Relaxed structures from a DFT study of C2H4 adsorbed on Si(111), with one CH3 on each top Si atom

They can include metastable forms and reference structures, such as a clean host or a free molecule. Learned potentials proposed many of the starting structures, and made any amorphous part.

A slab (C11H40Si54), relaxed in r2SCAN+rVV10 with the first 27 atoms held:
105
Lattice="11.531 0 0 -5.7655 9.9862 0 0 0 32" pbc="T T F"
H 1.919 1.111 5
H 5.762 1.111 5
H 9.606 1.111 5
H -0.003 4.44 5
H 3.841 4.44 5
H 7.684 4.44 5
H -1.925 7.769 5
H 1.919 7.769 5
H 5.762 7.769 5
Si 1.922 1.11 6.495
Si 5.766 1.11 6.495
Si 9.609 1.11 6.495
Si 0 4.438 6.495
Si 3.844 4.438 6.495
Si 7.687 4.438 6.495
Si -1.922 7.767 6.495
Si 1.922 7.767 6.495
Si 5.766 7.767 6.495
Si 0 0 7.28
Si 3.844 0 7.28
Si 7.687 0 7.28
Si -1.922 3.329 7.28
Si 1.922 3.329 7.28
Si 5.766 3.329 7.28
Si -3.844 6.657 7.28
Si 0 6.657 7.28
Si 3.844 6.657 7.28
Si 0 0 9.629
Si 3.843 0 9.629
Si 7.687 0 9.629
Si -1.922 3.329 9.629
Si 1.922 3.329 9.629
Si 5.766 3.329 9.629
Si -3.844 6.658 9.629
Si 0 6.658 9.628
Si 3.844 6.658 9.629
Si 0.001 2.219 10.415
Si 3.844 2.219 10.414
Si 7.688 2.219 10.414
Si -1.921 5.548 10.413
Si 1.922 5.549 10.413
Si 5.766 5.548 10.413
Si -3.844 8.877 10.415
Si 0 8.877 10.414
Si 3.844 8.877 10.415
Si 0 2.218 12.765
Si 3.844 2.218 12.764
Si 7.687 2.219 12.764
Si -1.922 5.548 12.762
Si 1.921 5.548 12.762
Si 5.766 5.547 12.763
Si -3.844 8.876 12.765
Si 0 8.877 12.763
Si 3.844 8.876 12.765
Si 1.923 1.109 13.555
Si 5.767 1.109 13.555
Si 9.609 1.109 13.555
Si 0.001 4.438 13.554
Si 3.843 4.438 13.55
Si 7.689 4.438 13.553
Si -1.921 7.766 13.554
Si 1.922 7.766 13.554
Si 5.766 7.765 13.556
C 1.928 1.112 15.462
C 5.766 1.11 15.46
C 9.611 1.112 15.462
C 0.004 4.44 15.46
C 3.847 4.446 15.455
C 7.693 4.438 15.457
C -1.92 7.766 15.461
C 1.922 7.769 15.46
C 5.767 7.763 15.463
H 4.754 0.988 15.85
H 2.339 2.047 15.848
H 10.024 2.045 15.849
H 0.61 3.621 15.85
H 4.475 3.645 15.85
H 8.307 3.625 15.848
H 0.413 5.375 15.848
H 4.236 5.392 15.836
H 8.09 5.377 15.848
H 2.331 8.704 15.849
H 2.533 0.292 15.852
H 6.377 0.294 15.851
H 10.214 0.29 15.853
H 0.916 1.001 15.856
H 8.599 1.004 15.854
H 6.163 2.046 15.856
H -1.008 4.327 15.853
H 2.839 4.312 15.851
H 6.685 4.309 15.854
H -1.315 6.946 15.851
H 2.526 6.949 15.852
H 6.366 6.937 15.851
H -2.933 7.653 15.851
H 0.909 7.657 15.851
H 4.753 7.656 15.853
H -1.511 8.7 15.85
H 6.181 8.694 15.854
H 4.345 2.673 18.317
H 5.373 4.909 18.276
C 5.37 2.834 18.633
C 5.924 4.037 18.61
H 6.95 4.199 18.92
H 5.92 1.959 18.962

A slab (C11H40Si54), relaxed in r2SCAN+rVV10 with the first 27 atoms held:
105
Lattice="11.531 0 0 -5.7655 9.9862 0 0 0 32" pbc="T T F"
H 1.919 1.111 5
H 5.762 1.111 5
H 9.606 1.111 5
H -0.003 4.44 5
H 3.841 4.44 5
H 7.684 4.44 5
H -1.925 7.769 5
H 1.919 7.769 5
H 5.762 7.769 5
Si 1.922 1.11 6.495
Si 5.766 1.11 6.495
Si 9.609 1.11 6.495
Si 0 4.438 6.495
Si 3.844 4.438 6.495
Si 7.687 4.438 6.495
Si -1.922 7.767 6.495
Si 1.922 7.767 6.495
Si 5.766 7.767 6.495
Si 0 0 7.28
Si 3.844 0 7.28
Si 7.687 0 7.28
Si -1.922 3.329 7.28
Si 1.922 3.329 7.28
Si 5.766 3.329 7.28
Si -3.844 6.657 7.28
Si 0 6.657 7.28
Si 3.844 6.657 7.28
Si -0.001 0 9.629
Si 7.687 0 9.629
Si -1.923 3.329 9.629
Si 1.921 3.329 9.629
Si 5.765 3.329 9.629
Si -3.844 6.657 9.629
Si -0.001 6.658 9.629
Si 3.843 6.658 9.629
Si -1.923 9.985 9.628
Si 0 2.219 10.415
Si 3.843 2.218 10.412
Si 7.687 2.219 10.415
Si -1.922 5.547 10.415
Si 1.921 5.548 10.413
Si 5.765 5.548 10.414
Si -3.844 8.876 10.415
Si 0 8.877 10.414
Si 3.844 8.877 10.415
Si -0.001 2.218 12.765
Si 3.843 2.215 12.761
Si 7.687 2.218 12.765
Si -1.922 5.547 12.766
Si 1.921 5.548 12.762
Si 5.765 5.548 12.764
Si -3.846 8.874 12.765
Si -0.001 8.875 12.764
Si 3.843 8.875 12.765
Si 3.843 4.434 13.547
Si 1.921 1.107 13.555
Si 5.765 1.108 13.554
Si 9.609 1.108 13.556
Si 0.001 4.437 13.556
Si 7.687 4.438 13.555
Si -1.922 7.766 13.555
Si 1.922 7.766 13.555
Si 5.764 7.765 13.558
C 1.924 1.105 15.461
C 5.764 1.111 15.461
C 9.61 1.11 15.462
C 0.008 4.442 15.463
C 3.836 4.437 15.451
C 7.685 4.441 15.462
C -1.918 7.766 15.462
C 1.923 7.773 15.46
C 5.767 7.764 15.463
H 2.526 0.283 15.85
H 6.171 2.046 15.849
H 4.467 3.639 15.848
H 2.825 4.289 15.833
H 0.425 5.374 15.849
H 4.204 5.387 15.842
H 2.321 8.713 15.847
H 6.37 0.292 15.853
H 10.21 0.287 15.854
H 0.911 0.994 15.852
H 4.751 0.997 15.851
H 8.596 1.001 15.853
H 2.335 2.038 15.852
H 10.021 2.043 15.851
H 0.607 3.618 15.853
H 8.288 3.621 15.856
H -1.004 4.338 15.858
H 6.671 4.33 15.85
H 8.093 5.376 15.851
H -1.312 6.946 15.851
H 6.383 6.95 15.851
H 2.541 6.966 15.859
H 0.913 7.649 15.854
H 4.76 7.637 15.864
H -2.93 7.654 15.854
H -1.508 8.7 15.851
H 6.168 8.701 15.854
H 2.598 5.559 18.16
H 5.059 5.606 18.209
C 3.142 6.393 18.589
C 4.467 6.419 18.615
H 2.549 7.205 18.994
H 5.013 7.252 19.042

A slab (C11H40Si54), relaxed in r2SCAN+rVV10 with the first 27 atoms held:
105
Lattice="11.531 0 0 -5.7655 9.9862 0 0 0 32" pbc="T T F"
H 1.919 1.111 5
H 5.762 1.111 5
H 9.606 1.111 5
H -0.003 4.44 5
H 3.841 4.44 5
H 7.684 4.44 5
H -1.925 7.769 5
H 1.919 7.769 5
H 5.762 7.769 5
Si 1.922 1.11 6.495
Si 5.766 1.11 6.495
Si 9.609 1.11 6.495
Si 0 4.438 6.495
Si 3.844 4.438 6.495
Si 7.687 4.438 6.495
Si -1.922 7.767 6.495
Si 1.922 7.767 6.495
Si 5.766 7.767 6.495
Si 0 0 7.28
Si 3.844 0 7.28
Si 7.687 0 7.28
Si -1.922 3.329 7.28
Si 1.922 3.329 7.28
Si 5.766 3.329 7.28
Si -3.844 6.657 7.28
Si 0 6.657 7.28
Si 3.844 6.657 7.28
Si 0 0.001 9.629
Si 3.843 0 9.628
Si 7.687 0.001 9.628
Si -1.922 3.329 9.629
Si 1.921 3.329 9.629
Si 5.765 3.329 9.629
Si -3.844 6.658 9.629
Si 0 6.658 9.629
Si 3.843 6.658 9.629
Si 0 2.219 10.415
Si 3.843 2.22 10.413
Si 7.688 2.22 10.413
Si -1.921 5.548 10.414
Si 1.922 5.548 10.414
Si 5.766 5.548 10.414
Si -3.844 8.877 10.414
Si 0 8.877 10.414
Si 3.844 8.877 10.413
Si 0 2.218 12.766
Si 3.843 2.219 12.762
Si 7.687 2.219 12.763
Si -1.922 5.548 12.763
Si 1.921 5.548 12.764
Si 5.765 5.547 12.764
Si -3.843 8.876 12.763
Si 0 8.876 12.763
Si 3.843 8.876 12.763
Si 1.923 1.108 13.555
Si 5.766 1.11 13.552
Si 9.609 1.108 13.554
Si 0 4.438 13.555
Si 3.844 4.437 13.553
Si 7.688 4.438 13.553
Si -1.921 7.766 13.554
Si 1.922 7.766 13.554
Si 5.765 7.767 13.553
C 1.928 1.108 15.462
C 5.765 1.112 15.457
C 9.604 1.107 15.461
C 0.002 4.442 15.462
C 3.847 4.438 15.46
C 7.69 4.441 15.46
C -1.917 7.77 15.459
C 1.926 7.769 15.459
C 5.767 7.769 15.46
H 2.538 0.289 15.849
H 4.75 1.014 15.845
H 8.59 0.987 15.847
H 6.187 2.04 15.847
H 4.455 3.619 15.849
H 0.406 5.379 15.849
H 4.254 5.373 15.849
H 8.097 5.377 15.847
H 2.529 6.947 15.849
H -1.5 8.7 15.848
H 2.339 8.702 15.846
H 6.173 8.704 15.848
H 6.352 0.281 15.851
H 10.212 0.29 15.853
H 0.917 0.991 15.855
H 2.334 2.044 15.851
H 10.007 2.043 15.853
H 0.611 3.625 15.853
H 8.298 3.623 15.851
H -1.01 4.325 15.853
H 2.835 4.322 15.852
H 6.678 4.326 15.852
H -1.314 6.949 15.852
H 6.375 6.95 15.85
H -2.929 7.663 15.854
H 0.916 7.665 15.858
H 4.755 7.653 15.851
H -1.162 9.864 18.381
H 1.298 9.933 18.388
C -0.57 8.99 18.627
C 0.754 9.027 18.63
H -1.116 8.084 18.865
H 1.349 8.153 18.871

A slab (C11H40Si54), relaxed in r2SCAN+rVV10 with the first 27 atoms held:
105
Lattice="11.531 0 0 -5.7655 9.9862 0 0 0 32" pbc="T T F"
H 1.919 1.111 5
H 5.762 1.111 5
H 9.606 1.111 5
H -0.003 4.44 5
H 3.841 4.44 5
H 7.684 4.44 5
H -1.925 7.769 5
H 1.919 7.769 5
H 5.762 7.769 5
Si 1.922 1.11 6.495
Si 5.766 1.11 6.495
Si 9.609 1.11 6.495
Si 0 4.438 6.495
Si 3.844 4.438 6.495
Si 7.687 4.438 6.495
Si -1.922 7.767 6.495
Si 1.922 7.767 6.495
Si 5.766 7.767 6.495
Si 0 0 7.28
Si 3.844 0 7.28
Si 7.687 0 7.28
Si -1.922 3.329 7.28
Si 1.922 3.329 7.28
Si 5.766 3.329 7.28
Si -3.844 6.657 7.28
Si 0 6.657 7.28
Si 3.844 6.657 7.28
Si -0.001 0 9.629
Si 3.843 0 9.628
Si 7.686 0 9.629
Si 1.921 3.329 9.628
Si 5.764 3.329 9.628
Si 9.607 3.329 9.629
Si -3.844 6.657 9.628
Si -0.002 6.658 9.629
Si 3.843 6.658 9.629
Si -0.001 2.219 10.413
Si 3.843 2.219 10.413
Si 7.687 2.219 10.414
Si -1.922 5.548 10.416
Si 1.921 5.548 10.413
Si 5.765 5.548 10.413
Si -3.844 8.876 10.413
Si -0.001 8.876 10.415
Si 3.843 8.877 10.414
Si -0.002 2.218 12.762
Si 3.842 2.218 12.762
Si 7.685 2.218 12.764
Si -1.923 5.547 12.767
Si 1.921 5.547 12.762
Si 5.764 5.547 12.763
Si -3.845 8.875 12.762
Si -0.002 8.877 12.765
Si 3.842 8.876 12.763
Si 1.92 1.107 13.55
Si 5.763 1.109 13.556
Si 9.608 1.109 13.554
Si 0 4.436 13.555
Si 3.843 4.437 13.552
Si 7.686 4.437 13.555
Si -1.923 7.767 13.555
Si 1.921 7.766 13.554
Si 5.765 7.766 13.553
C 1.917 1.111 15.454
C 5.763 1.113 15.462
C 9.608 1.109 15.46
C 0.005 4.436 15.462
C 3.842 4.439 15.457
C 7.683 4.437 15.462
C -1.923 7.773 15.462
C 1.924 7.766 15.46
C 5.767 7.768 15.46
H 0.904 0.997 15.845
H 8.595 0.995 15.85
H 2.326 2.043 15.845
H 6.181 2.043 15.85
H 10.015 2.044 15.85
H 0.615 3.618 15.85
H 2.827 4.338 15.845
H 6.67 4.32 15.849
H 4.262 5.368 15.848
H 2.532 6.948 15.85
H -1.521 8.711 15.848
H 2.329 8.702 15.849
H 6.174 8.704 15.848
H 2.524 0.295 15.851
H 6.358 0.287 15.855
H 10.214 0.29 15.851
H 4.75 1.016 15.856
H 4.431 3.609 15.851
H 8.291 3.619 15.853
H -1.007 4.317 15.855
H 0.409 5.372 15.851
H 8.087 5.373 15.852
H 6.373 6.949 15.85
H -1.313 6.958 15.855
H 0.912 7.65 15.852
H -2.935 7.654 15.852
H 4.755 7.654 15.851
H 4.961 3.065 18.442
H 2.519 3.363 18.375
C 4.283 2.241 18.635
C 2.968 2.402 18.599
H 2.288 1.579 18.787
H 4.734 1.281 18.854

A slab (C11H40Si54), relaxed in r2SCAN+rVV10 with the first 27 atoms held:
105
Lattice="11.531 0 0 -5.7655 9.9862 0 0 0 32" pbc="T T F"
H 1.919 1.111 5
H 5.762 1.111 5
H 9.606 1.111 5
H -0.003 4.44 5
H 3.841 4.44 5
H 7.684 4.44 5
H -1.925 7.769 5
H 1.919 7.769 5
H 5.762 7.769 5
Si 1.922 1.11 6.495
Si 5.766 1.11 6.495
Si 9.609 1.11 6.495
Si 0 4.438 6.495
Si 3.844 4.438 6.495
Si 7.687 4.438 6.495
Si -1.922 7.767 6.495
Si 1.922 7.767 6.495
Si 5.766 7.767 6.495
Si 0 0 7.28
Si 3.844 0 7.28
Si 7.687 0 7.28
Si -1.922 3.329 7.28
Si 1.922 3.329 7.28
Si 5.766 3.329 7.28
Si -3.844 6.657 7.28
Si 0 6.657 7.28
Si 3.844 6.657 7.28
Si -0.001 0.003 9.627
Si 7.685 0.001 9.624
Si 1.921 3.332 9.629
Si 5.762 3.334 9.633
Si 9.607 3.327 9.628
Si 0.002 6.652 9.629
Si 3.846 6.657 9.634
Si 7.679 6.65 9.634
Si -1.924 9.985 9.62
Si 0 2.221 10.415
Si 3.841 2.215 10.406
Si 7.684 2.219 10.409
Si -1.922 5.546 10.411
Si 1.927 5.548 10.425
Si -3.843 8.874 10.4
Si -0.004 8.875 10.397
Si 3.842 8.88 10.41
Si 5.759 5.547 10.451
Si -3.838 8.884 12.742
Si -0.01 8.883 12.738
Si 0.001 2.224 12.766
Si 3.841 2.23 12.751
Si 7.686 2.218 12.756
Si -1.917 5.549 12.76
Si 1.928 5.555 12.781
Si 5.765 5.555 12.822
Si 3.841 8.884 12.757
Si 1.924 1.109 13.549
Si 5.76 1.109 13.541
Si -1.922 7.768 13.541
Si 1.909 7.786 13.538
Si 9.608 1.115 13.552
Si 0.005 4.443 13.561
Si 3.839 4.432 13.596
Si 7.702 4.43 13.558
Si 5.773 7.796 13.551
C 5.767 1.044 15.447
C -1.915 7.743 15.447
C 1.867 7.824 15.441
C 5.8 7.921 15.448
C 1.894 1.051 15.456
C 9.596 1.128 15.46
C 3.761 4.12 15.49
C 7.753 4.36 15.457
C 0.016 4.451 15.469
H 4.24 3.145 15.619
H 2.703 3.954 15.717
H 2.443 0.184 15.827
H 6.399 0.228 15.799
H 4.759 0.878 15.834
H 0.868 0.979 15.819
H 8.576 1.076 15.844
H 10.052 2.042 15.844
H 8.538 3.682 15.792
H -1.291 6.93 15.82
H -2.923 7.597 15.837
H 0.842 7.772 15.81
H 2.325 8.734 15.83
H 6.154 8.905 15.751
H 10.152 0.282 15.864
H 2.339 1.942 15.896
H 6.145 1.971 15.88
H 0.554 3.586 15.86
H 6.808 3.987 15.852
H -0.997 4.426 15.872
H 7.941 5.342 15.895
H 0.505 5.35 15.85
H 2.412 6.974 15.851
H 6.466 7.178 15.887
H 4.806 7.768 15.869
H -1.53 8.678 15.855
H 5.354 5.365 16.248
C 4.344 5.069 16.53
H 3.767 5.993 16.574
H 4.985 3.529 17.918
C 4.367 4.432 17.916
H 3.361 4.141 18.229
H 4.769 5.116 18.666

A slab (C11H40Si54), relaxed in r2SCAN+rVV10 with the first 27 atoms held:
105
Lattice="11.531 0 0 -5.7655 9.9862 0 0 0 32" pbc="T T F"
H 1.919 1.111 5
H 5.762 1.111 5
H 9.606 1.111 5
H -0.003 4.44 5
H 3.841 4.44 5
H 7.684 4.44 5
H -1.925 7.769 5
H 1.919 7.769 5
H 5.762 7.769 5
Si 1.922 1.11 6.495
Si 5.766 1.11 6.495
Si 9.609 1.11 6.495
Si 0 4.438 6.495
Si 3.844 4.438 6.495
Si 7.687 4.438 6.495
Si -1.922 7.767 6.495
Si 1.922 7.767 6.495
Si 5.766 7.767 6.495
Si 0 0 7.28
Si 3.844 0 7.28
Si 7.687 0 7.28
Si -1.922 3.329 7.28
Si 1.922 3.329 7.28
Si 5.766 3.329 7.28
Si -3.844 6.657 7.28
Si 0 6.657 7.28
Si 3.844 6.657 7.28
Si -0.001 0 9.624
Si 3.844 0.002 9.627
Si -1.925 3.334 9.633
Si 1.921 3.327 9.628
Si 5.765 3.331 9.629
Si -0.007 6.65 9.634
Si -3.841 6.657 9.634
Si 3.847 6.652 9.629
Si 1.92 9.984 9.62
Si -0.003 2.218 10.408
Si 3.845 2.221 10.415
Si 7.686 2.214 10.405
Si 1.922 5.545 10.411
Si 5.771 5.547 10.425
Si -3.844 8.879 10.409
Si 0.002 8.873 10.4
Si 3.841 8.874 10.396
Si -1.928 5.546 10.451
Si 7.686 2.229 12.75
Si 0.008 8.883 12.742
Si 3.836 8.882 12.738
Si 0 2.218 12.755
Si 3.847 2.223 12.766
Si 1.928 5.548 12.76
Si -1.922 5.554 12.822
Si 5.773 5.555 12.781
Si -3.844 8.884 12.756
Si 5.77 1.108 13.549
Si 9.606 1.108 13.54
Si 1.924 7.768 13.541
Si 5.756 7.786 13.537
Si 1.923 1.115 13.552
Si 0.016 4.43 13.557
Si 3.849 4.442 13.56
Si 7.683 4.431 13.595
Si -1.913 7.796 13.551
C 9.619 1.042 15.446
C 1.935 7.745 15.447
C 5.719 7.82 15.44
C -1.883 7.924 15.447
C 5.744 1.048 15.456
C 1.912 1.127 15.459
C 7.614 4.117 15.488
C 0.064 4.361 15.456
C 3.861 4.448 15.469
H 8.101 3.144 15.613
H 6.559 3.943 15.723
H -1.539 8.913 15.747
H 6.291 0.178 15.824
H 10.246 0.221 15.794
H 8.612 0.883 15.838
H 4.718 0.979 15.821
H 0.892 1.075 15.844
H 2.368 2.041 15.844
H 0.842 3.675 15.794
H 2.558 6.93 15.818
H 6.27 6.972 15.844
H 0.928 7.602 15.84
H 4.696 7.763 15.814
H 6.175 8.732 15.83
H 2.468 0.281 15.863
H 6.192 1.937 15.896
H 10.006 1.965 15.878
H 4.403 3.583 15.858
H -0.886 3.998 15.851
H 2.848 4.416 15.871
H 0.26 5.341 15.893
H 4.346 5.348 15.852
H -1.206 7.19 15.886
H -2.873 7.761 15.873
H 2.324 8.68 15.853
H -2.338 5.397 16.214
C 8.201 5.069 16.523
H 7.6 5.976 16.595
H 8.933 3.539 17.876
C 8.285 4.419 17.9
H 7.299 4.09 18.237
H -2.848 5.109 18.647
